Relaxed structures from a DFT study of the reaction Si-Si + HF → Si-F + H-Si of one molecule with one Si-Si bond in hydrogenated amorphous silicon, with 10% H (modelled as H12Si108)

They can include metastable forms, forms that only their symmetry keeps from distorting, and reference structures, such as a clean host or a free molecule. Many lattices were held, and may come from another functional. Learned potentials proposed many of the starting structures, and made any amorphous part.

A cell of the film after the reaction (1 F, 13 H and 108 Si atoms), relaxed in r2SCAN+rVV10:
122
Lattice="12.8895 0.1706 -0.2173 0.1676 13.565 -0.2378 -0.2162 -0.2357 13.3633" pbc="T T T"
H 11.969 3.524 -0.225
Si 12.363 2.091 -0.127
Si 3.996 8.954 0.11
Si 11.525 10.678 0.198
Si 4.762 13.252 0.184
Si 6.205 6.178 0.369
Si 8.465 5.319 0.593
H 11.072 7.118 0.635
Si 9.595 7.361 0.662
Si 0.889 11.146 0.696
H 11.289 13.467 1.054
Si 3.193 3.321 1.212
H 1.869 4.021 1.239
Si 7.216 9.926 1.19
Si 8.579 13.307 1.188
Si 6.556 12.143 1.287
Si 5.682 8.193 1.514
Si 7.207 1.823 1.641
Si 4.763 4.976 1.763
Si 2.733 10.021 1.794
Si 11.973 1.004 1.869
Si 3.206 13.45 1.947
Si 0.969 12.915 2.191
Si 9.09 9.05 2.277
Si 8.144 3.804 2.366
Si 10.883 10.548 2.512
H 10.955 6.556 2.945
Si 3.443 1.919 3.092
Si 3.878 11.626 3.227
Si 9.657 12.575 3.153
H 12.787 4.668 3.275
Si 3.51 6.21 3.252
Si 5.676 1.337 3.443
Si 2.491 8.246 3.378
Si 6.339 4.74 3.523
Si 6.019 12.518 3.52
Si 10.657 1.042 3.765
Si 4.895 8.165 3.757
Si 9.284 2.857 4.159
Si 10.521 6.713 4.366
Si 8.638 8.135 4.378
Si 12.404 10.393 4.389
Si 0.67 12.299 4.478
Si 6.652 6.883 4.615
Si 7.978 11.976 4.714
Si 0.462 4.614 4.875
Si 2.768 4.772 5
Si 1.069 8.424 5.246
Si 5.779 3.279 5.282
Si 2.843 11.946 5.262
Si 10.079 4.666 5.363
Si 12.104 0.694 5.484
Si 3.501 2.508 5.507
H 1.673 2.092 5.616
Si 12.52 6.817 5.56
Si 7.753 2.133 5.792
Si 8.632 10.016 5.855
Si 0.313 2.615 6.111
H 11.231 4.166 6.19
Si 10.937 10.685 6.203
Si 3.39 0.357 6.631
Si 7.543 -0.003 6.651
Si 6.853 6.422 6.891
Si 3.333 10.395 6.934
Si 11.355 12.927 6.904
Si 2.735 8.126 7.041
Si 3.264 5.727 7.109
F 3.451 2.929 7.236
Si 8.841 5.249 7.194
Si 5.38 4.704 7.252
Si 5.603 13.465 7.469
Si 8.295 3.112 7.841
Si 12.101 7.298 7.864
Si 12.124 9.647 7.923
Si 7.414 10.098 7.926
Si 5.289 11.22 8.079
Si 9.409 13.358 8.053
Si 1.294 10.701 8.213
Si 0.791 2.903 8.388
Si 1.915 0.83 8.593
Si 6.718 7.98 8.63
Si 0.343 12.784 8.561
Si 10.186 6.228 8.789
Si 6.288 3.377 8.971
Si 2.124 4.748 9.044
Si 9.737 1.909 9.19
Si 8.971 11.341 9.279
Si 2.574 8.002 9.444
Si 11.839 2.964 9.647
Si 5.495 1.217 9.655
Si 0.795 6.534 9.714
Si 11.126 10.472 9.899
Si 8.301 6.935 9.96
Si 4.869 7.632 10.076
Si 4.348 11.008 10.236
Si 2.202 10.125 10.251
Si 12.325 12.498 10.448
Si 7.233 4.877 10.52
Si 3.278 1.008 10.571
Si 10.904 4.937 10.648
H 12.465 2.147 10.739
Si 3.35 4.584 11.19
Si 6.951 0.515 11.409
Si 8.965 1.775 11.365
Si 5.33 5.79 11.449
Si 12.305 6.759 11.417
Si 8.084 11.862 11.364
Si 5.107 9.36 11.613
Si 3.419 12.619 11.561
Si 11.071 8.889 11.696
Si 8.964 4.086 11.892
Si 8.875 8.11 11.915
Si 1.319 11.574 11.9
Si 10.803 0.414 11.971
H 2.392 5.345 12.062
Si 7.296 9.805 12.25
Si 3.628 2.552 12.344
H 0.161 6.292 12.894
Si 9.855 12.31 12.877
H 2.861 7.626 13.014
Si 5.588 1.389 13.132
H 0.712 1.556 13.134

A cell of the film with the gas or its products, at a minimum along the reaction's path (1 F, 13 H and 108 Si atoms), relaxed in r2SCAN+rVV10:
122
Lattice="13.0923 -0.1068 0.4186 -0.1023 13.1515 -0.1951 0.4196 -0.1973 13.6696" pbc="T T T"
Si 6.376 7.072 0.103
H 3.505 3.255 0.302
Si 2.069 5.946 0.344
Si 9.174 2.602 0.436
H 6.907 0.434 0.471
Si 12.27 4.635 0.591
Si 4.506 8.469 0.62
Si 8.813 10.107 0.588
Si 4.963 10.771 0.6
Si 9.502 12.255 1.139
Si 5.869 5.026 1.349
Si 11.347 2.633 1.385
Si 3.571 4.315 1.354
Si 0.16 6.241 1.704
Si 3.138 11.729 1.675
Si 11.77 12.269 1.74
Si 6.817 10.558 1.839
Si 7.842 3.83 1.9
Si 12.981 10.124 1.854
Si 9.281 5.739 2.038
Si 7.807 7.501 1.991
Si 9.647 8.922 2.388
Si 11.878 8.11 2.494
Si 4.287 7.903 2.901
Si 8.028 12.154 2.91
Si 3.272 0.598 3.136
Si 1.519 10.727 3.06
Si 6.09 6.481 3.171
Si 2.792 2.994 3.29
Si 11.662 2.506 3.718
Si 5.8 9.479 3.71
Si 1.177 12.893 3.937
Si 0.777 5.948 3.977
Si 12.075 0.173 4.076
Si 7.766 2.918 4.09
Si 9.18 10.537 4.122
Si 0.577 3.582 4.221
H 12.011 9.399 4.194
Si 9.998 5.97 4.349
F 12.104 10.37 4.352
Si 7.308 0.649 4.501
Si 2.737 7.307 4.561
Si 4.996 0.117 4.802
Si 11.978 7.234 4.783
Si 9.898 3.681 4.872
Si 1.593 9.302 4.984
Si 7.651 9.142 5.181
Si 4.885 11.001 5.265
Si 10.525 12.066 5.332
Si 3.799 3.289 5.402
Si 6.163 3.795 5.548
Si 6.336 6.083 5.458
Si 8.479 7.076 5.88
Si 1.929 12.759 6.132
Si 8.691 0.054 6.324
Si 4.282 6.81 6.415
Si 2.851 10.64 6.374
Si 3.837 1.179 6.515
Si 12.649 8.712 6.561
Si 6.371 10.14 6.846
Si 12.882 3.3 6.943
Si 3.099 4.844 7.045
Si 10.515 3.498 7.107
Si 11.554 10.845 7.094
Si 8.909 1.9 7.724
Si 6.901 3.209 7.697
Si 7.852 11.655 7.718
Si 0.85 5.169 7.767
Si 13.177 12.409 7.893
Si 5.404 8.304 7.997
Si 9.181 7.867 8.129
Si 9.602 10.228 8.302
Si 13.021 1.52 8.449
Si 5.122 1.861 8.374
Si 12.977 7.191 8.394
Si 2.428 10.13 8.675
H 4.519 6.147 8.797
Si 3.577 3.495 8.916
H 7.435 12.483 8.879
Si 10.248 4.665 9.156
Si 7.203 7.211 9.25
H 5.264 11.975 9.3
H 5.439 0.889 9.449
Si 1.608 2.392 9.472
Si 6.765 4.887 9.495
Si 10.879 6.869 9.479
Si 1.031 11.83 9.47
Si 1.321 8.217 9.583
Si 4.259 9.238 9.759
Si 9.161 1.541 10
Si 0.717 4.455 10.143
Si 4.463 5.35 10.082
Si 11.502 1.514 10.219
H 7.065 10.742 10.394
Si 5.596 10.998 10.37
H 3.654 0.282 10.482
Si 9.965 10.726 10.547
Si 8.542 3.825 10.565
Si 2.195 0.521 10.69
Si 11.594 3.712 10.83
Si 3.293 7.366 10.793
Si 12.256 11.009 11.094
Si 9.259 12.889 11.323
Si 7.31 7.854 11.606
H 6.256 8.908 11.77
Si 13.04 8.916 11.804
Si 11.103 7.502 11.904
Si 11.69 -0.007 12.052
Si 9.32 9.017 12.078
Si 9.891 4.024 12.448
Si 1.454 4.418 12.391
Si 4.839 11.788 12.39
H 2.1 3.073 12.464
H 5.265 0.075 12.835
Si 1.898 0.503 12.976
Si 3.045 7.777 13.071
Si 1.436 9.497 13.139
Si 2.625 11.529 13.153
Si 10.868 5.765 13.607
Si 8.742 0.294 13.653
H 2.89 1.336 13.714
Si 12.784 0.587 14.035

A cell of the film with the gas or its products, at a minimum along the reaction's path (1 F, 13 H and 108 Si atoms), relaxed in r2SCAN+rVV10:
122
Lattice="13.0923 -0.1068 0.4186 -0.1023 13.1515 -0.1951 0.4196 -0.1973 13.6696" pbc="T T T"
Si 6.381 7.079 0.112
H 3.482 3.305 0.298
Si 2.047 5.998 0.434
H 6.932 0.52 0.475
Si 9.214 2.657 0.455
Si 4.514 8.483 0.629
Si 8.797 10.16 0.55
Si 4.954 10.79 0.603
Si 12.268 4.836 0.675
Si 9.51 12.294 1.135
Si 11.391 2.761 1.396
Si 3.573 4.341 1.371
Si 5.875 5.032 1.359
Si 12.995 10.327 1.688
Si 3.116 11.738 1.671
Si 11.788 12.408 1.67
Si 0.147 6.501 1.79
Si 6.812 10.585 1.828
Si 7.858 3.855 1.922
Si 7.789 7.493 2.008
Si 9.304 5.77 2.101
Si 9.578 8.959 2.355
Si 11.881 8.542 2.637
Si 4.277 7.917 2.91
Si 8.03 12.173 2.903
Si 1.446 10.757 3.031
Si 3.298 0.6 3.136
Si 6.068 6.489 3.187
Si 2.813 2.985 3.289
Si 11.664 2.52 3.723
Si 5.813 9.487 3.704
H 11.545 7.472 3.902
Si 1.194 12.919 3.94
Si 12.114 0.191 4.039
Si 0.788 5.924 4.01
F 11.949 9.537 4.033
Si 7.72 2.887 4.087
Si 9.178 10.543 4.089
Si 0.601 3.562 4.209
Si 7.298 0.631 4.516
Si 9.911 5.831 4.477
Si 2.722 7.325 4.575
Si 4.994 0.097 4.821
Si 9.84 3.56 4.903
Si 1.538 9.308 4.936
Si 7.662 9.151 5.178
Si 10.59 12.022 5.249
Si 11.917 6.832 5.258
Si 4.873 10.984 5.271
Si 3.794 3.29 5.414
Si 6.306 6.094 5.475
Si 6.154 3.803 5.56
Si 8.445 7.077 5.922
Si 1.936 12.76 6.133
Si 8.754 0.037 6.291
Si 2.823 10.618 6.347
Si 4.262 6.834 6.429
Si 3.842 1.177 6.527
Si 12.651 8.688 6.561
Si 6.375 10.144 6.846
Si 12.9 3.317 6.938
Si 3.094 4.858 7.048
Si 11.576 10.823 7.034
Si 10.531 3.485 7.124
Si 8.931 1.882 7.723
Si 6.919 3.204 7.697
Si 7.872 11.663 7.689
Si 0.853 5.184 7.792
Si 13.172 12.414 7.872
Si 5.41 8.316 8.011
Si 9.182 7.883 8.147
Si 9.621 10.244 8.276
Si 13.03 1.535 8.44
Si 5.132 1.87 8.38
Si 13.01 7.223 8.428
Si 2.428 10.13 8.662
H 4.53 6.161 8.801
H 7.46 12.506 8.842
Si 3.589 3.51 8.912
Si 10.263 4.684 9.16
Si 7.207 7.222 9.265
H 5.293 11.988 9.293
Si 1.035 11.841 9.447
H 5.446 0.909 9.467
Si 1.623 2.406 9.468
Si 6.779 4.892 9.496
Si 10.895 6.889 9.485
Si 1.348 8.226 9.61
Si 4.263 9.262 9.767
Si 9.163 1.561 10.003
Si 4.475 5.362 10.083
Si 11.506 1.545 10.207
Si 0.741 4.462 10.173
H 3.672 0.275 10.447
H 7.089 10.735 10.364
Si 5.623 11.012 10.366
Si 9.978 10.77 10.525
Si 8.558 3.844 10.572
Si 2.216 0.526 10.658
Si 11.61 3.739 10.84
Si 3.315 7.381 10.812
Si 12.264 11.051 11.091
Si 9.383 -0.223 11.528
Si 7.314 7.871 11.614
H 6.249 8.915 11.778
Si 13.05 8.955 11.79
Si 11.1 7.55 11.909
Si 11.713 0.045 12.045
Si 9.317 9.062 12.049
Si 4.901 11.834 12.386
Si 9.909 4.067 12.455
Si 1.419 4.5 12.455
H 1.983 3.12 12.56
H 5.366 0.111 12.826
Si 1.929 0.554 12.944
Si 3.051 7.793 13.086
Si 1.495 9.567 13.063
Si 2.68 11.593 13.12
H 2.946 1.39 13.645
Si 10.824 5.836 13.624
Si 8.768 0.353 13.661
Si 12.817 0.734 13.993

A cell of the film after the reaction (1 F, 13 H and 108 Si atoms), relaxed in r2SCAN+rVV10:
122
Lattice="13.0923 -0.1068 0.4186 -0.1023 13.1515 -0.1951 0.4196 -0.1973 13.6696" pbc="T T T"
H 3.452 3.331 0.304
H 6.914 0.492 0.444
Si 9.184 2.65 0.434
Si 2.017 6.031 0.441
Si 8.765 10.188 0.517
Si 4.509 8.498 0.646
Si 4.925 10.804 0.637
Si 12.247 4.763 0.654
Si 9.498 12.311 1.111
Si 5.851 5.045 1.348
Si 11.356 2.72 1.394
Si 3.545 4.361 1.381
Si 3.072 11.739 1.703
Si 11.764 12.406 1.68
Si 0.087 6.407 1.789
Si 12.94 10.305 1.761
Si 6.803 10.609 1.836
Si 7.833 3.855 1.899
Si 9.264 5.775 2.029
Si 7.765 7.511 1.971
Si 9.572 8.956 2.279
Si 11.839 8.358 2.383
Si 4.285 7.93 2.923
Si 8.062 12.171 2.906
Si 1.404 10.755 3.083
Si 3.304 0.614 3.151
Si 6.072 6.494 3.178
Si 2.806 3.002 3.299
Si 11.661 2.547 3.726
Si 5.828 9.498 3.713
Si 12.119 0.217 4.041
Si 0.741 5.973 4.036
F 11.968 8.659 4.009
Si 1.195 12.941 3.955
Si 7.769 2.926 4.085
Si 9.24 10.52 4.057
Si 0.599 3.596 4.208
Si 9.994 5.997 4.325
Si 7.347 0.653 4.51
Si 2.72 7.337 4.577
Si 5.029 0.123 4.82
Si 9.884 3.71 4.865
Si 1.553 9.322 4.98
Si 7.696 9.162 5.166
Si 10.637 12.003 5.241
Si 4.899 11.008 5.272
Si 3.808 3.304 5.415
Si 6.171 3.809 5.545
Si 6.334 6.1 5.463
Si 11.901 6.708 5.555
Si 8.481 7.082 5.87
Si 1.961 12.773 6.141
Si 8.789 0.025 6.282
Si 4.288 6.844 6.42
Si 2.857 10.637 6.361
Si 3.866 1.193 6.528
Si 12.692 8.686 6.614
H 11.58 5.819 6.722
Si 6.408 10.156 6.832
Si 12.913 3.337 6.948
Si 11.616 10.82 7.043
Si 10.54 3.515 7.098
Si 3.129 4.867 7.062
Si 8.961 1.89 7.689
Si 6.939 3.203 7.678
Si 7.902 11.666 7.688
Si 0.892 5.198 7.818
Si 13.198 12.423 7.881
Si 5.44 8.327 7.999
Si 9.22 7.877 8.115
Si 9.648 10.239 8.26
Si 13.06 1.547 8.436
Si 5.155 1.88 8.384
Si 13.065 7.239 8.486
Si 2.465 10.146 8.682
H 4.521 6.199 8.821
H 7.488 12.51 8.839
Si 3.619 3.522 8.929
Si 10.296 4.678 9.155
Si 7.239 7.221 9.234
H 5.32 12.024 9.329
H 5.477 0.912 9.461
Si 1.65 2.413 9.473
Si 6.8 4.897 9.474
Si 10.924 6.888 9.482
Si 1.057 11.848 9.46
Si 1.389 8.249 9.661
Si 4.311 9.274 9.771
Si 9.191 1.563 9.971
Si 4.5 5.385 10.093
Si 11.529 1.539 10.193
Si 0.759 4.462 10.182
H 7.112 10.79 10.424
Si 5.641 11.038 10.396
H 3.689 0.282 10.476
Si 8.578 3.844 10.548
Si 9.994 10.765 10.506
Si 2.231 0.536 10.674
Si 11.629 3.727 10.838
Si 3.351 7.411 10.846
Si 12.277 11.049 11.087
Si 9.388 -0.224 11.497
Si 7.32 7.866 11.588
H 6.258 8.912 11.751
Si 13.056 8.965 11.819
Si 11.108 7.554 11.9
Si 11.715 0.039 12.031
Si 9.317 9.061 12.031
Si 9.918 4.051 12.439
Si 4.875 11.836 12.414
Si 1.426 4.499 12.461
H 2.037 3.141 12.558
H 5.324 0.117 12.857
Si 1.923 0.572 12.957
Si 3.038 7.829 13.117
Si 1.466 9.589 13.123
Si 2.655 11.607 13.148
Si 8.748 0.35 13.626
Si 10.837 5.824 13.597
H 2.929 1.404 13.677
Si 6.777 6.889 13.757
Si 12.805 0.712 13.987

A cell of the film after the reaction (1 F, 13 H and 108 Si atoms), relaxed in r2SCAN+rVV10:
122
Lattice="12.8895 0.1706 -0.2173 0.1676 13.565 -0.2378 -0.2162 -0.2357 13.3633" pbc="T T T"
H 12.069 3.528 -0.189
Si 12.422 2.084 -0.096
Si 3.992 8.984 0.158
Si 11.491 10.68 0.225
Si 4.776 13.235 0.206
Si 6.24 6.14 0.413
Si 8.511 5.271 0.533
H 11.074 7.157 0.662
Si 9.587 7.345 0.691
Si 0.865 11.101 0.699
H 9.931 2.571 1.051
H 11.272 13.5 1.069
Si 7.204 9.919 1.23
Si 3.19 3.383 1.256
H 1.892 4.126 1.269
Si 8.524 13.288 1.251
Si 6.527 12.116 1.358
Si 5.685 8.174 1.53
Si 7.135 1.808 1.728
Si 8.887 3.329 1.823
Si 2.709 10.035 1.844
Si 12.014 0.986 1.894
Si 4.826 4.972 1.85
Si 3.176 13.387 1.931
Si 0.957 12.854 2.198
Si 9.058 9.027 2.325
Si 10.86 10.53 2.55
Si 3.38 1.867 3.04
H 10.9 6.661 2.983
F 7.849 5.088 3.199
Si 9.668 12.583 3.194
H 12.761 4.721 3.278
Si 3.507 6.211 3.304
Si 3.888 11.647 3.297
Si 2.448 8.249 3.41
Si 5.621 1.491 3.607
Si 6.007 12.615 3.563
Si 6.286 5.02 3.742
Si 10.747 1.012 3.825
Si 4.811 8.265 3.755
Si 9.405 2.859 4.083
Si 10.47 6.781 4.41
Si 12.399 10.383 4.425
Si 8.57 8.185 4.459
Si 0.69 12.265 4.494
Si 7.966 12.035 4.75
Si 6.49 7.099 4.835
Si 0.391 4.647 4.898
Si 2.712 4.747 5.055
Si 2.721 2.337 5.248
Si 5.947 3.248 5.226
Si 10.061 4.704 5.343
Si 1.063 8.418 5.301
Si 2.851 12.024 5.323
Si 12.205 0.677 5.517
Si 12.472 6.849 5.588
Si 7.934 2.224 5.805
Si 8.615 10.077 5.899
Si 0.497 2.565 6.006
H 11.19 4.232 6.208
Si 10.934 10.716 6.234
Si 7.567 0.089 6.655
Si 3.363 0.503 6.705
Si 11.379 12.953 6.93
Si 6.713 6.37 7.012
Si 3.329 10.429 6.958
Si 3.237 5.67 7.145
Si 2.756 8.126 7.073
Si 5.289 4.521 7.196
Si 8.799 5.316 7.168
Si 5.451 -0.016 7.707
Si 8.367 3.171 7.869
Si 12.095 7.333 7.885
Si 12.121 9.677 7.95
Si 7.369 10.113 7.955
Si 5.27 11.286 8.085
Si 9.416 13.382 8.062
Si 1.29 10.72 8.235
Si 0.819 2.912 8.323
Si 0.351 12.804 8.603
Si 1.922 0.865 8.672
Si 6.662 7.987 8.705
Si 10.151 6.296 8.764
Si 6.304 3.353 8.961
Si 2.125 4.738 9.084
Si 9.768 1.926 9.201
Si 8.951 11.363 9.302
Si 2.575 8.009 9.481
Si 11.87 2.994 9.608
Si 5.511 1.226 9.704
Si 0.792 6.544 9.728
Si 11.107 10.493 9.919
Si 8.286 6.966 9.993
Si 4.848 7.654 10.175
Si 4.336 11.037 10.249
Si 2.195 10.135 10.267
Si 7.198 4.897 10.489
Si 12.312 12.514 10.482
Si 3.289 1.026 10.636
Si 10.899 4.969 10.576
H 12.528 2.215 10.709
Si 3.349 4.588 11.235
Si 6.973 0.537 11.447
Si 8.986 1.807 11.37
Si 12.281 6.773 11.415
Si 8.089 11.884 11.403
Si 5.329 5.786 11.501
Si 3.401 12.622 11.599
Si 11.045 8.907 11.713
Si 5.094 9.412 11.663
Si 8.967 4.13 11.803
Si 1.302 11.569 11.924
Si 10.808 0.444 12.008
Si 8.857 8.117 11.957
H 2.377 5.347 12.09
Si 7.291 9.829 12.291
Si 3.645 2.567 12.404
H 0.114 6.272 12.897
Si 9.846 12.353 12.929
H 2.841 7.679 13.038
H 0.761 1.509 13.131
Si 5.596 1.384 13.174
